Relaxed crystal structures

CaBe2As2 (P-3m1), relaxed in r2SCAN:
{"group": "P-3m1", "cell": {"a": 3.874, "c": 6.787}, "sites": [["Ca", "1a", 0, 0, 0], ["Be", "2d", "1/3", "2/3", 0.3767], ["As", "2d", "1/3", "2/3", 0.7193]]}

CaZn2As2 (P-3m1), relaxed in r2SCAN:
{"group": "P-3m1", "cell": {"a": 4.146, "c": 6.989}, "sites": [["Ca", "1a", 0, 0, 0], ["Zn", "2d", "1/3", "2/3", 0.3691], ["As", "2d", "1/3", "2/3", 0.7404]]}

ZnSi2As2 (I41/amd), relaxed in r2SCAN:
{"group": "I4_1/amd", "origin": 1, "cell": {"a": 3.9, "c": 27.957}, "sites": [["Zn", "4a", 0, 0, 0], ["As", "8e", 0, 0, 0.1987], ["Si", "8e", 0, 0, 0.3986]]}

ZnSi2As2 (P2221), relaxed in r2SCAN:
{"group": "P222_1", "cell": {"a": 5.518, "b": 7.633, "c": 5.231}, "sites": [["Zn", "2a", 0.7003, 0, 0], ["As", "2c", 0, 0.8325, 0.25], ["As", "2d", 0.5, 0.2212, 0.25], ["Si", "4e", 0.1478, 0.3559, 0.0787]]}

Ga2SiAs2 (Imm2), relaxed in r2SCAN:
{"group": "Imm2", "cell": {"a": 3.967, "b": 19.89, "c": 5.628}, "sites": [["Si", "2a", 0, 0, 0.01], ["Si", "2b", 0, 0.5, 0.7425], ["Ga", "4d", 0, 0.1984, 0.0194], ["Ga", "4d", 0, 0.4042, 1.0024], ["As", "4d", 0, 0.0976, 0.7628], ["As", "4d", 0, 0.2995, 0.7718]]}

Ga2SnAs2 (Imm2), relaxed in r2SCAN:
{"group": "Imm2", "cell": {"a": 4.142, "b": 20.778, "c": 5.833}, "sites": [["Sn", "2a", 0, 0, 0.967], ["Sn", "2b", 0, 0.5, 0.7727], ["Ga", "4d", 0, 0.2018, 0.0056], ["Ga", "4d", 0, 0.3911, -0.004], ["As", "4d", 0, 0.1097, 0.7358], ["As", "4d", 0, 0.2958, 0.745]]}

In2GeAs2 (Imm2), relaxed in r2SCAN:
{"group": "Imm2", "cell": {"a": 4.24, "b": 21.349, "c": 6.052}, "sites": [["Ge", "2a", 0, 0, 0.015], ["Ge", "2b", 0, 0.5, 0.738], ["In", "4d", 0, 0.1963, 0.0306], ["In", "4d", 0, 0.4045, 0.0126], ["As", "4d", 0, 0.0941, 0.7773], ["As", "4d", 0, 0.2986, 0.786]]}

CaGa2As2 (R-3m), relaxed in r2SCAN:
{"group": "R-3m", "cell": {"a": 3.988, "c": 24.966}, "sites": [["Ca", "3a", 0, 0, 0], ["Ga", "6c", 0, 0, 0.4513], ["As", "6c", 0, 0, 0.2564]]}

Be2As2Te (P2221), relaxed in r2SCAN:
{"group": "P222_1", "cell": {"a": 5.507, "b": 7.472, "c": 5.2}, "sites": [["Te", "2a", 0.7218, 0, 0], ["Be", "2c", 0, 0.818, 0.25], ["Be", "2d", 0.5, 0.2235, 0.25], ["As", "4e", 0.1602, 0.3476, 0.0744]]}

MgGe2As2 (I41/amd), relaxed in r2SCAN:
{"group": "I4_1/amd", "origin": 1, "cell": {"a": 4.056, "c": 29.786}, "sites": [["Mg", "4a", 0, 0, 0], ["As", "8e", 0, 0, 0.1961], ["Ge", "8e", 0, 0, 0.3985]]}

K2SiAs2 (Ibam), relaxed in r2SCAN:
{"group": "Ibam", "cell": {"a": 13.312, "b": 7.002, "c": 6.352}, "sites": [["Si", "4a", 0, 0, 0.25], ["As", "8j", 0.1, 0.1674, 0], ["K", "8j", 0.3562, 0.1649, 0]]}
